Relaxed structures from a DFT study of Sn on Si's site at the C core of the basal 30° Shockley partial in SiC (P63mc)

They can include metastable forms and reference structures, such as a clean host or a free molecule. Learned potentials proposed many of the starting structures, and made any amorphous part.

The defect in the dipole's cell (C448Si447Sn, charge -1, net moment 1 μB), relaxed in r2SCAN:
896
Lattice="19.1785 -20.1684 -0.681 18.2296 20.1684 0.7312 0 0 12.3107" pbc="T T T"
Sn 11.802 0.279 0.042
Si 20.82 -2.2 0.128
C 15.386 -0.331 0.071
C 17.266 -17.957 0.194
Si 20.832 -17.332 0.198
C 20.9 -5.354 0.239
Si 19.107 -4.73 0.225
C 19.057 -2.835 0.152
C 24.435 -2.8 0.182
Si 15.485 -2.221 0.183
Si 26.21 -2.137 0.195
C 15.55 -15.436 0.286
C 20.883 -15.441 0.251
Si 19.111 -14.809 0.261
C 19.139 -12.914 0.291
C 24.495 -12.919 0.316
Si 15.584 -12.29 0.324
Si 20.924 -12.289 0.292
C 15.593 -10.407 0.323
C 20.932 -10.398 0.302
Si 17.369 -9.773 0.301
Si 22.714 -9.761 0.323
C 17.363 -7.882 0.282
C 22.708 -7.86 0.317
Si 15.582 -7.262 0.297
Si 20.92 -7.244 0.282
C 15.564 -5.379 0.267
Si 13.78 -4.756 0.306
Si 24.475 -4.695 0.276
C 13.737 -2.864 0.262
C 13.805 -12.906 0.364
Si 26.285 -12.301 0.362
C 10.257 -10.394 0.428
C 26.286 -10.397 0.385
Si 12.037 -9.775 0.375
C 12.034 -7.896 0.356
Si 10.254 -7.282 0.417
Si 26.285 -7.209 0.392
C 10.249 -5.412 0.428
C 26.282 -5.298 0.358
Si 28.07 -9.764 0.451
C 28.067 -7.851 0.477
Si 8.464 -4.804 0.512
Si 29.896 -4.697 0.543
Si 10.208 -2.377 0.455
C 10.075 -0.603 0.545
C 31.673 -5.348 0.597
C 8.447 -2.95 0.573
C 29.94 -2.8 0.604
C 3.218 -2.843 0.671
Si 5.002 -2.219 0.658
Si 31.753 -2.191 0.691
C 5.074 -0.324 0.753
C 31.878 -0.297 0.838
Si 3.325 0.313 0.778
Si 8.559 0.269 0.763
Si 35.418 0.321 0.84
Si 30.141 0.344 0.911
C 3.42 2.205 0.877
Si 7.029 2.806 0.949
C 8.813 2.145 1.007
C 30.201 2.242 1.025
Si 33.737 2.845 0.962
C 7.075 4.702 1
Si 5.294 5.346 0.969
Si 28.479 2.971 1.141
Si 10.69 5.31 1.122
Si 32.016 5.373 1.07
C 10.687 7.225 1.124
C 28.489 4.826 1.163
Si 26.709 5.42 1.24
C 26.708 7.296 1.232
Si 12.472 7.86 1.205
Si 28.487 7.904 1.173
C 12.464 9.761 1.215
Si 24.926 10.399 1.229
C 24.928 12.278 1.226
Si 12.473 12.925 1.248
C 25 2.252 1.313
Si 12.516 2.831 1.345
C 12.501 4.721 1.263
C 23.183 4.753 1.32
Si 16.075 5.349 1.321
Si 21.404 5.373 1.339
C 16.052 7.248 1.28
C 21.384 7.264 1.308
Si 17.827 7.877 1.302
Si 23.153 7.897 1.284
C 17.818 9.767 1.292
C 23.149 9.775 1.267
Si 14.249 10.393 1.261
Si 19.597 10.4 1.293
C 14.253 12.294 1.282
C 19.603 12.293 1.302
Si 17.828 12.917 1.31
Si 23.16 12.91 1.273
C 17.852 14.806 1.342
C 23.174 14.792 1.305
Si 16.081 15.439 1.341
Si 21.412 15.433 1.342
Si 25.076 0.353 1.434
C 14.332 2.186 1.412
C 19.709 2.215 1.422
Si 17.918 2.835 1.419
Si 23.225 2.865 1.368
C 17.866 4.726 1.353
C 16.13 17.335 1.402
Si 17.921 17.965 1.421
C 23.347 -0.297 1.522
Si 19.81 0.319 1.527
C 17.997 19.86 1.5
C 18.065 -0.323 1.564
Si 14.485 0.282 1.622
C 19.925 -17.958 1.723
Si 18.163 -17.329 1.741
C 16.398 -2.851 1.723
C 21.735 -2.823 1.69
Si 18.152 -2.212 1.678
Si 23.504 -2.181 1.686
C 18.212 -15.44 1.795
Si 16.444 -14.806 1.824
Si 21.786 -14.812 1.801
C 21.814 -12.913 1.83
Si 18.25 -12.291 1.834
C 18.26 -10.404 1.839
Si 20.039 -9.768 1.838
C 14.701 -7.892 1.846
C 20.033 -7.873 1.823
Si 18.249 -7.255 1.814
C 18.229 -5.368 1.776
C 23.584 -5.334 1.817
Si 16.443 -4.743 1.788
Si 21.785 -4.718 1.772
C 27.208 -2.72 1.815
Si 12.852 -2.278 1.837
C 12.787 -0.425 1.837
C 16.47 -12.915 1.854
Si 12.923 -12.277 1.914
Si 23.603 -12.291 1.853
C 12.928 -10.402 1.906
C 23.609 -10.393 1.87
Si 14.705 -9.777 1.866
Si 25.393 -9.757 1.915
C 25.388 -7.845 1.92
Si 12.92 -7.278 1.883
Si 23.598 -7.229 1.86
C 12.91 -5.403 1.868
Si 27.192 -4.653 1.903
Si 9.364 -9.776 1.975
C 9.362 -7.903 1.963
Si 7.587 -7.283 2.03
Si 28.966 -7.221 2.034
Si 11.128 -4.797 1.966
C 11.102 -2.917 2.001
C 7.589 -5.417 2.062
C 28.976 -5.315 2.051
Si 5.834 -4.753 2.116
Si 7.636 -2.257 2.146
Si 29.052 -2.159 2.144
Si 32.581 -4.721 2.16
C 5.856 -2.862 2.182
C 32.631 -2.824 2.229
Si 2.347 -2.207 2.222
Si 34.43 -2.2 2.268
C 7.698 -0.359 2.291
C 2.415 -0.312 2.299
Si 0.663 0.319 2.319
Si 5.963 0.295 2.322
Si 27.636 0.55 2.347
C 34.517 -0.305 2.367
Si 32.76 0.329 2.403
Si 4.33 2.828 2.438
C 29.274 -0.293 2.455
C 6.1 2.187 2.457
C 32.842 2.219 2.497
C 4.384 4.721 2.492
Si 9.77 2.727 2.622
Si 31.091 2.861 2.566
C 9.788 4.652 2.627
C 31.123 4.749 2.614
Si 7.996 5.313 2.562
C 8.005 7.228 2.586
C 27.62 2.369 2.704
Si 29.369 5.417 2.694
C 29.376 7.293 2.704
Si 9.791 7.854 2.654
C 9.786 9.761 2.68
Si 11.568 10.397 2.745
Si 25.852 2.918 2.823
C 25.827 4.79 2.797
Si 13.398 5.344 2.799
Si 24.054 5.397 2.843
C 13.378 7.244 2.761
C 18.722 7.256 2.847
C 24.042 7.281 2.82
Si 15.156 7.871 2.808
Si 20.493 7.885 2.844
Si 25.817 7.903 2.777
C 15.145 9.764 2.805
C 20.486 9.771 2.83
C 25.814 9.775 2.761
Si 16.926 10.397 2.828
Si 22.262 10.403 2.811
C 11.569 12.305 2.772
C 16.932 12.293 2.844
C 22.267 12.29 2.815
Si 15.153 12.917 2.831
Si 20.496 12.916 2.842
C 11.603 2.126 2.873
C 22.36 2.23 2.926
Si 15.237 2.821 2.939
Si 20.579 2.847 2.947
C 15.192 4.716 2.861
C 20.529 4.736 2.889
Si 18.746 5.361 2.884
C 15.178 14.809 2.864
C 20.516 14.802 2.874
Si 18.749 15.437 2.891
C 18.792 17.331 2.949
C 26.057 -0.247 2.988
Si 22.451 0.335 3.041
C 17.043 2.206 2.968
C 15.448 -0.341 3.14
C 20.708 -0.312 3.085
Si 17.174 0.308 3.089
C 19.059 -2.837 3.231
Si 20.82 -2.2 3.207
C 17.265 -17.956 3.271
Si 20.828 -17.331 3.276
C 20.881 -15.44 3.33
Si 19.109 -14.809 3.339
C 15.576 -5.39 3.345
C 20.9 -5.355 3.318
Si 19.109 -4.731 3.303
C 13.772 -2.903 3.348
C 24.451 -2.787 3.258
Si 15.508 -2.231 3.259
Si 26.238 -2.117 3.279
Si 11.804 0.229 3.304
C 15.55 -15.435 3.363
C 13.805 -12.907 3.441
C 19.138 -12.914 3.369
C 24.497 -12.921 3.393
Si 15.584 -12.291 3.401
Si 20.923 -12.289 3.37
C 15.594 -10.409 3.399
C 20.932 -10.398 3.38
Si 17.371 -9.776 3.379
Si 22.713 -9.763 3.402
C 12.034 -7.904 3.433
C 17.368 -7.886 3.359
C 22.707 -7.862 3.395
Si 15.588 -7.27 3.375
Si 20.92 -7.245 3.361
C 26.284 -5.298 3.434
Si 13.795 -4.78 3.39
Si 24.481 -4.689 3.353
C 10.256 -10.395 3.506
C 26.287 -10.4 3.462
Si 12.037 -9.781 3.452
Si 28.07 -9.765 3.528
Si 10.251 -7.3 3.493
Si 26.286 -7.209 3.468
C 10.246 -5.439 3.505
C 28.067 -7.852 3.554
Si 8.477 -4.796 3.593
Si 29.894 -4.698 3.626
Si 10.237 -2.333 3.606
C 31.672 -5.348 3.675
C 8.473 -2.921 3.66
C 3.209 -2.845 3.748
C 29.936 -2.802 3.694
Si 4.987 -2.22 3.737
Si 31.748 -2.187 3.775
C 5.04 -0.325 3.828
C 31.859 -0.293 3.934
Si 3.305 0.314 3.853
Si 8.575 0.254 3.875
Si 35.419 0.321 3.917
Si 30.102 0.352 4.006
C 3.414 2.206 3.956
Si 7.028 2.802 4.031
Si 33.737 2.846 4.039
Si 5.296 5.344 4.046
C 8.805 2.137 4.093
C 30.204 2.24 4.11
C 7.077 4.698 4.079
Si 32.017 5.373 4.147
Si 7.11 7.862 4.12
C 10.215 -0.516 4.157
Si 28.474 2.927 4.228
C 28.485 4.801 4.244
Si 10.698 5.297 4.196
C 10.691 7.216 4.2
C 12.504 4.689 4.32
Si 26.711 5.414 4.318
C 26.708 7.292 4.31
Si 12.473 7.859 4.282
Si 28.486 7.904 4.251
C 12.464 9.76 4.293
C 23.148 9.774 4.345
Si 14.249 10.393 4.338
Si 24.926 10.397 4.308
C 24.926 12.275 4.307
Si 12.472 12.925 4.326
C 25 2.261 4.388
Si 12.536 2.789 4.407
Si 23.226 2.866 4.444
C 17.868 4.726 4.431
C 23.182 4.753 4.397
Si 16.078 5.349 4.398
Si 21.404 5.373 4.416
C 16.054 7.248 4.357
C 21.383 7.265 4.385
Si 17.828 7.877 4.379
Si 23.153 7.896 4.361
C 17.818 9.766 4.369
Si 19.597 10.4 4.371
C 14.253 12.294 4.36
C 19.603 12.293 4.38
Si 17.828 12.916 4.388
Si 23.158 12.908 4.351
C 17.852 14.805 4.42
C 23.17 14.789 4.384
Si 16.081 15.439 4.418
Si 21.408 15.432 4.419
Si 25.116 0.37 4.495
C 14.362 2.187 4.482
C 19.712 2.216 4.501
Si 17.92 2.835 4.497
C 16.13 17.334 4.479
Si 17.92 17.964 4.498
C 18.071 -0.322 4.649
C 23.368 -0.289 4.583
Si 19.814 0.32 4.609
C 17.996 19.86 4.577
C 12.861 -0.379 4.749
Si 14.55 0.287 4.652
C 19.924 -17.958 4.802
Si 18.162 -17.329 4.819
Si 21.787 -4.717 4.849
C 16.406 -2.853 4.804
C 21.74 -2.821 4.765
Si 18.158 -2.212 4.758
Si 23.509 -2.174 4.758
C 18.211 -15.439 4.873
Si 16.443 -14.806 4.903
Si 21.786 -14.811 4.878
C 16.469 -12.915 4.933
C 21.815 -12.913 4.908
Si 18.25 -12.291 4.913
Si 23.605 -12.293 4.931
C 18.26 -10.405 4.917
C 23.609 -10.395 4.947
Si 14.708 -9.783 4.944
Si 20.039 -9.769 4.916
C 14.709 -7.903 4.923
C 20.033 -7.874 4.901
Si 18.25 -7.256 4.893
Si 23.599 -7.23 4.936
C 12.932 -5.436 4.945
C 18.232 -5.369 4.855
C 23.586 -5.334 4.892
Si 16.447 -4.745 4.867
C 27.199 -2.73 4.896
Si 12.884 -2.275 4.88
Si 12.924 -12.278 4.991
C 12.929 -10.404 4.984
Si 25.393 -9.758 4.991
C 9.361 -7.904 5.045
C 25.389 -7.845 4.997
Si 12.931 -7.297 4.961
Si 11.157 -4.847 5.024
Si 27.189 -4.656 4.981
C 11.174 -3.019 5.029
Si 9.364 -9.777 5.056
Si 7.588 -7.279 5.107
Si 28.965 -7.223 5.111
C 7.59 -5.408 5.136
C 28.974 -5.319 5.129
Si 5.829 -4.754 5.192
Si 32.583 -4.722 5.237
Si 7.606 -2.249 5.219
Si 29.023 -2.147 5.223
C 5.841 -2.869 5.255
C 32.636 -2.827 5.304
Si 2.345 -2.207 5.302
Si 34.432 -2.2 5.345
C 7.61 -0.359 5.334
C 2.411 -0.312 5.381
C 34.524 -0.306 5.443
Si 0.66 0.319 5.4
Si 5.921 0.3 5.39
C 29.162 -0.262 5.516
Si 32.772 0.331 5.472
C 6.093 2.189 5.534
Si 4.328 2.831 5.516
C 32.846 2.22 5.574
Si 31.095 2.863 5.641
C 4.383 4.722 5.569
Si 8.003 5.308 5.639
Si 9.798 2.73 5.691
C 9.797 4.652 5.702
C 31.125 4.75 5.692
C 8.008 7.224 5.663
Si 9.793 7.851 5.73
C 27.591 2.372 5.778
Si 29.37 5.42 5.763
C 13.375 7.235 5.833
C 29.376 7.294 5.778
C 9.786 9.759 5.756
C 25.814 9.774 5.839
Si 11.568 10.397 5.822
C 11.569 12.304 5.85
C 10.249 -0.523 5.917
C 11.644 2.151 5.939
Si 25.837 2.928 5.898
C 15.193 4.715 5.938
C 25.821 4.797 5.877
Si 13.395 5.329 5.869
Si 24.05 5.4 5.921
C 18.722 7.256 5.925
C 24.041 7.283 5.898
Si 15.154 7.867 5.884
Si 20.494 7.885 5.922
Si 25.816 7.902 5.855
C 15.144 9.761 5.883
C 20.486 9.77 5.908
Si 16.926 10.395 5.906
Si 22.262 10.403 5.889
C 16.932 12.292 5.921
C 22.267 12.29 5.894
Si 15.153 12.916 5.909
Si 20.496 12.916 5.92
C 15.179 14.808 5.941
C 25.95 -0.284 6.045
C 17.046 2.206 6.046
C 22.364 2.23 6.004
Si 15.243 2.822 6.016
Si 20.582 2.847 6.025
C 20.53 4.736 5.967
Si 18.747 5.361 5.963
C 20.515 14.802 5.953
Si 18.748 15.437 5.97
C 18.79 17.331 6.028
Si 22.465 0.336 6.111
Si 27.591 0.554 6.141
C 15.433 -0.337 6.216
C 20.721 -0.312 6.162
Si 11.886 0.253 6.182
Si 17.168 0.308 6.171
C 17.265 -17.957 6.35
C 19.064 -2.837 6.309
C 24.435 -2.799 6.338
Si 15.509 -2.227 6.336
Si 20.825 -2.2 6.285
Si 20.829 -17.331 6.354
C 15.549 -15.436 6.442
C 20.882 -15.44 6.407
Si 19.11 -14.809 6.417
C 19.139 -12.914 6.447
Si 20.924 -12.29 6.448
C 17.367 -7.885 6.438
Si 20.921 -7.245 6.438
C 15.574 -5.387 6.422
C 20.903 -5.355 6.395
Si 19.111 -4.731 6.381
Si 24.475 -4.695 6.432
C 13.768 -2.882 6.416
Si 26.21 -2.136 6.35
C 13.805 -12.907 6.52
C 24.5 -12.925 6.47
Si 15.584 -12.291 6.481
C 15.594 -10.41 6.48
C 20.932 -10.398 6.458
C 26.287 -10.401 6.539
Si 12.036 -9.781 6.531
Si 17.37 -9.776 6.457
Si 22.714 -9.762 6.479
C 12.033 -7.905 6.511
C 22.708 -7.861 6.472
Si 15.587 -7.268 6.452
Si 26.285 -7.21 6.547
C 26.282 -5.298 6.513
Si 13.792 -4.77 6.462
Si 10.265 -2.327 6.508
C 10.256 -10.396 6.585
Si 28.07 -9.765 6.605
C 28.067 -7.852 6.632
Si 10.252 -7.293 6.574
C 10.25 -5.43 6.578
Si 8.483 -4.783 6.662
Si 29.896 -4.697 6.699
C 8.491 -2.906 6.709
C 31.673 -5.348 6.752
C 3.212 -2.845 6.827
C 29.94 -2.8 6.759
Si 4.991 -2.219 6.816
Si 31.753 -2.191 6.846
Si 8.669 0.231 6.799
C 5.041 -0.325 6.91
Si 3.307 0.314 6.937
C 31.878 -0.297 6.993
Si 35.416 0.321 6.998
C 3.414 2.206 7.034
Si 30.142 0.344 7.066
Si 7.05 2.782 7.102
Si 33.736 2.845 7.118
Si 5.303 5.337 7.123
C 8.847 2.112 7.153
C 30.201 2.242 7.181
C 7.088 4.686 7.154
Si 32.015 5.373 7.225
Si 7.111 7.861 7.197
Si 28.479 2.971 7.297
C 28.489 4.826 7.318
Si 10.699 5.298 7.275
C 10.69 7.218 7.277
Si 28.486 7.902 7.329
C 12.504 4.696 7.399
Si 26.709 5.419 7.396
C 16.053 7.248 7.435
C 26.707 7.295 7.388
Si 12.473 7.858 7.356
Si 23.153 7.897 7.44
C 12.464 9.76 7.368
C 17.818 9.766 7.447
C 23.149 9.775 7.423
Si 14.249 10.392 7.415
Si 19.597 10.4 7.449
Si 24.926 10.399 7.386
C 14.253 12.294 7.437
C 24.928 12.279 7.384
Si 12.472 12.925 7.403
Si 23.159 12.909 7.43
C 25 2.252 7.469
Si 12.538 2.796 7.484
Si 23.225 2.865 7.525
C 17.867 4.727 7.508
C 23.183 4.752 7.476
Si 16.077 5.349 7.476
Si 21.404 5.373 7.496
C 21.384 7.264 7.464
Si 17.828 7.876 7.457
C 19.603 12.293 7.458
Si 17.828 12.916 7.466
C 17.851 14.805 7.498
C 23.172 14.79 7.463
Si 16.081 15.439 7.496
Si 21.409 15.432 7.498
Si 25.076 0.353 7.591
C 14.357 2.191 7.558
C 19.712 2.216 7.578
Si 17.921 2.836 7.575
C 16.129 17.334 7.559
Si 17.919 17.964 7.578
C 18.077 -0.323 7.72
C 23.348 -0.297 7.68
Si 14.492 0.291 7.714
Si 19.817 0.32 7.684
C 17.993 19.86 7.659
C 21.736 -2.823 7.848
Si 18.159 -2.212 7.835
Si 23.504 -2.181 7.842
C 12.746 -0.36 7.758
C 19.925 -17.958 7.88
Si 18.163 -17.329 7.897
C 18.232 -5.369 7.932
Si 16.447 -4.744 7.943
Si 21.785 -4.718 7.928
C 16.407 -2.853 7.879
Si 12.85 -2.247 7.936
C 18.212 -15.44 7.95
Si 16.444 -14.806 7.98
Si 21.789 -14.814 7.954
C 16.47 -12.915 8.011
C 21.816 -12.914 7.985
Si 18.251 -12.291 7.991
Si 23.605 -12.293 8.007
C 18.261 -10.404 7.995
C 23.609 -10.395 8.024
Si 14.704 -9.777 8.022
Si 20.039 -9.769 7.993
C 14.701 -7.892 8
C 20.034 -7.873 7.979
Si 12.919 -7.279 8.036
Si 18.25 -7.255 7.97
Si 23.599 -7.229 8.015
C 12.909 -5.407 8.015
C 23.585 -5.334 7.973
C 27.208 -2.72 7.97
Si 12.923 -12.277 8.07
C 12.928 -10.402 8.063
Si 9.364 -9.774 8.134
Si 25.393 -9.757 8.068
C 9.363 -7.9 8.123
C 25.388 -7.845 8.074
Si 11.133 -4.777 8.089
Si 27.192 -4.653 8.058
C 11.111 -2.894 8.079
Si 7.59 -7.273 8.183
Si 28.966 -7.221 8.188
C 7.598 -5.4 8.209
C 28.976 -5.315 8.206
Si 5.839 -4.747 8.267
Si 32.581 -4.721 8.316
C 5.866 -2.859 8.326
Si 7.652 -2.241 8.287
Si 29.052 -2.159 8.299
C 32.631 -2.824 8.384
Si 2.347 -2.207 8.379
Si 34.43 -2.2 8.425
C 7.737 -0.355 8.361
Si 5.992 0.291 8.438
C 2.413 -0.312 8.461
C 34.516 -0.306 8.525
Si 0.663 0.319 8.479
Si 27.636 0.55 8.502
C 29.274 -0.293 8.611
Si 32.76 0.329 8.559
C 6.111 2.182 8.605
Si 4.339 2.823 8.589
C 4.388 4.718 8.645
C 32.842 2.219 8.652
Si 31.091 2.861 8.722
Si 8.002 5.309 8.716
C 8.006 7.226 8.741
Si 9.796 2.72 8.771
C 9.794 4.652 8.779
C 31.123 4.749 8.77
Si 29.369 5.417 8.85
Si 9.791 7.854 8.806
C 9.786 9.761 8.833
C 27.62 2.369 8.86
Si 13.396 5.346 8.941
C 13.377 7.245 8.908
C 29.376 7.293 8.86
Si 25.817 7.903 8.933
C 25.815 9.775 8.916
Si 11.569 10.396 8.899
C 11.569 12.304 8.927
C 11.639 2.163 9.014
Si 25.852 2.918 8.979
C 15.191 4.717 9.015
C 20.528 4.736 9.046
C 25.827 4.79 8.953
Si 18.744 5.36 9.041
Si 24.054 5.397 8.999
C 18.721 7.256 9.003
C 24.043 7.281 8.976
Si 15.155 7.871 8.961
Si 20.493 7.885 9
C 15.145 9.764 8.96
C 20.486 9.77 8.986
Si 16.926 10.396 8.984
Si 22.262 10.403 8.967
C 16.932 12.293 8.999
C 22.267 12.291 8.971
Si 15.153 12.917 8.987
Si 20.496 12.916 8.998
C 15.177 14.809 9.019
C 20.515 14.802 9.031
Si 18.749 15.437 9.047
C 26.057 -0.247 9.144
C 17.043 2.206 9.123
C 22.359 2.23 9.083
Si 15.238 2.822 9.094
Si 20.578 2.847 9.104
C 18.792 17.331 9.106
C 20.706 -0.312 9.245
Si 17.164 0.308 9.231
Si 22.45 0.335 9.199
C 15.432 -0.337 9.26
Si 11.819 0.255 9.262
C 17.266 -17.957 9.427
Si 20.833 -17.333 9.43
C 19.057 -2.835 9.39
C 24.452 -2.787 9.415
Si 15.496 -2.228 9.402
Si 20.818 -2.199 9.365
Si 26.238 -2.117 9.434
C 15.55 -15.435 9.519
C 20.884 -15.442 9.484
Si 19.111 -14.81 9.494
C 19.139 -12.914 9.524
C 24.496 -12.92 9.548
Si 20.924 -12.29 9.525
C 20.932 -10.398 9.535
Si 17.37 -9.774 9.534
C 17.366 -7.884 9.515
C 22.707 -7.861 9.55
Si 15.585 -7.266 9.529
Si 20.92 -7.245 9.516
C 15.571 -5.386 9.498
C 20.9 -5.354 9.474
Si 13.789 -4.77 9.528
Si 19.107 -4.73 9.46
Si 24.481 -4.689 9.509
C 13.756 -2.894 9.466
C 13.806 -12.906 9.598
Si 15.584 -12.29 9.557
C 15.593 -10.407 9.556
C 26.286 -10.397 9.616
Si 12.036 -9.775 9.608
Si 22.714 -9.762 9.556
C 12.034 -7.895 9.589
Si 10.255 -7.278 9.646
Si 26.286 -7.209 9.623
C 10.254 -5.408 9.65
C 26.284 -5.298 9.589
C 10.246 -0.471 9.64
C 10.257 -10.392 9.662
Si 28.07 -9.764 9.682
C 28.067 -7.851 9.709
Si 8.483 -4.774 9.744
Si 10.243 -2.267 9.668
C 31.672 -5.348 9.831
Si 29.894 -4.698 9.781
C 8.483 -2.904 9.802
C 29.936 -2.802 9.849
C 3.22 -2.843 9.901
Si 5.004 -2.218 9.886
Si 31.748 -2.187 9.931
C 5.078 -0.324 9.968
Si 3.329 0.313 10.004
Si 8.663 0.256 9.962
C 31.858 -0.293 10.09
Si 35.42 0.321 10.074
C 3.422 2.204 10.109
Si 30.101 0.352 10.161
C 8.822 2.149 10.241
Si 7.042 2.798 10.178
Si 33.737 2.846 10.195
C 7.078 4.699 10.232
Si 5.298 5.343 10.199
C 30.204 2.24 10.265
Si 10.692 5.311 10.349
Si 32.017 5.373 10.303
Si 7.107 7.866 10.272
Si 28.474 2.928 10.384
C 28.485 4.802 10.4
C 10.688 7.226 10.354
Si 12.472 7.859 10.434
Si 28.487 7.906 10.406
C 12.464 9.76 10.447
C 24.999 2.261 10.543
Si 12.531 2.84 10.54
C 12.506 4.726 10.467
Si 26.712 5.415 10.473
C 16.051 7.248 10.513
C 21.384 7.265 10.541
C 26.709 7.293 10.465
Si 17.827 7.876 10.535
Si 23.153 7.897 10.517
C 17.818 9.766 10.525
C 23.149 9.776 10.5
Si 14.249 10.393 10.493
Si 19.597 10.4 10.526
Si 24.926 10.4 10.462
C 14.253 12.294 10.515
C 19.603 12.293 10.536
C 24.928 12.279 10.458
Si 12.472 12.925 10.481
Si 17.828 12.916 10.543
Si 23.16 12.911 10.505
C 23.174 14.793 10.536
C 14.349 2.192 10.639
Si 23.225 2.866 10.599
C 17.864 4.726 10.587
C 23.182 4.754 10.553
Si 16.073 5.348 10.555
Si 21.404 5.373 10.572
C 17.852 14.806 10.576
Si 16.081 15.439 10.574
Si 21.412 15.434 10.573
C 16.131 17.334 10.635
C 12.871 -0.424 10.708
C 23.367 -0.289 10.739
Si 25.115 0.37 10.651
C 19.706 2.215 10.658
Si 17.914 2.834 10.655
Si 17.921 17.964 10.655
C 17.997 19.859 10.735
C 18.048 -0.321 10.804
Si 14.533 0.288 10.773
Si 19.8 0.319 10.765
C 21.739 -2.82 10.922
Si 18.145 -2.21 10.914
Si 23.508 -2.174 10.914
C 19.928 -17.959 10.956
Si 18.165 -17.33 10.974
C 18.212 -15.44 11.028
Si 21.787 -14.812 11.033
Si 18.247 -7.254 11.048
C 18.226 -5.366 11.01
C 23.585 -5.334 11.047
Si 16.438 -4.74 11.022
Si 21.786 -4.716 11.005
C 16.388 -2.846 10.959
Si 12.863 -2.27 10.998
Si 16.444 -14.807 11.058
C 16.47 -12.914 11.088
C 21.815 -12.913 11.063
Si 12.924 -12.275 11.146
Si 18.251 -12.291 11.068
Si 23.604 -12.291 11.085
C 12.928 -10.4 11.139
C 18.26 -10.404 11.073
C 23.609 -10.393 11.102
Si 14.705 -9.776 11.099
Si 20.038 -9.768 11.071
Si 25.393 -9.757 11.146
C 14.702 -7.892 11.078
C 20.031 -7.872 11.056
Si 12.923 -7.277 11.115
Si 23.599 -7.229 11.091
C 12.917 -5.406 11.095
Si 27.19 -4.657 11.136
C 27.199 -2.73 11.051
Si 9.366 -9.77 11.209
C 9.366 -7.893 11.197
C 25.389 -7.844 11.152
Si 11.14 -4.79 11.176
C 11.123 -2.931 11.188
Si 7.588 -7.278 11.257
Si 28.965 -7.223 11.267
C 7.591 -5.411 11.282
C 28.974 -5.319 11.285
Si 5.835 -4.749 11.345
Si 32.583 -4.722 11.393
C 5.856 -2.862 11.407
Si 7.635 -2.245 11.371
Si 29.023 -2.147 11.378
C 32.636 -2.827 11.46
Si 2.354 -2.207 11.455
Si 34.433 -2.201 11.5
C 2.429 -0.312 11.533
C 7.687 -0.35 11.472
Si 5.966 0.299 11.529
C 34.524 -0.306 11.599
Si 0.67 0.318 11.554
Si 32.772 0.331 11.628
C 29.162 -0.262 11.671
C 6.103 2.19 11.685
C 32.846 2.22 11.729
Si 4.334 2.829 11.668
C 4.385 4.722 11.723
Si 9.756 2.784 11.841
Si 31.095 2.863 11.796
C 31.125 4.75 11.847
Si 7.987 5.331 11.793
C 7.999 7.239 11.819
C 27.591 2.372 11.933
C 9.77 4.692 11.859
Si 29.371 5.42 11.919
C 29.377 7.295 11.933
Si 9.789 7.857 11.885
C 9.785 9.763 11.912
C 25.821 4.797 12.032
Si 13.391 5.34 12.028
C 13.374 7.242 11.991
Si 15.153 7.869 12.041
Si 25.817 7.905 12.009
C 15.144 9.763 12.038
C 25.816 9.778 11.993
Si 11.569 10.397 11.977
Si 22.263 10.404 12.044
C 11.569 12.304 12.005
C 22.268 12.292 12.048
C 11.596 2.361 12.076
Si 25.838 2.929 12.053
C 15.186 4.714 12.097
C 20.529 4.736 12.122
Si 18.745 5.36 12.118
Si 24.051 5.401 12.076
C 18.721 7.256 12.08
C 24.042 7.284 12.053
Si 20.493 7.885 12.078
C 20.486 9.771 12.063
Si 16.926 10.396 12.062
C 16.932 12.293 12.077
Si 15.153 12.917 12.064
Si 20.497 12.917 12.075
C 15.179 14.808 12.097
C 20.518 14.803 12.108
Si 18.751 15.438 12.124
C 25.95 -0.285 12.2
C 17.034 2.206 12.205
C 22.362 2.23 12.159
Si 15.228 2.817 12.175
Si 20.58 2.847 12.18
C 18.796 17.332 12.183
C 20.714 -0.312 12.315
Si 17.14 0.309 12.33
Si 22.461 0.335 12.265
Si 27.591 0.554 12.296
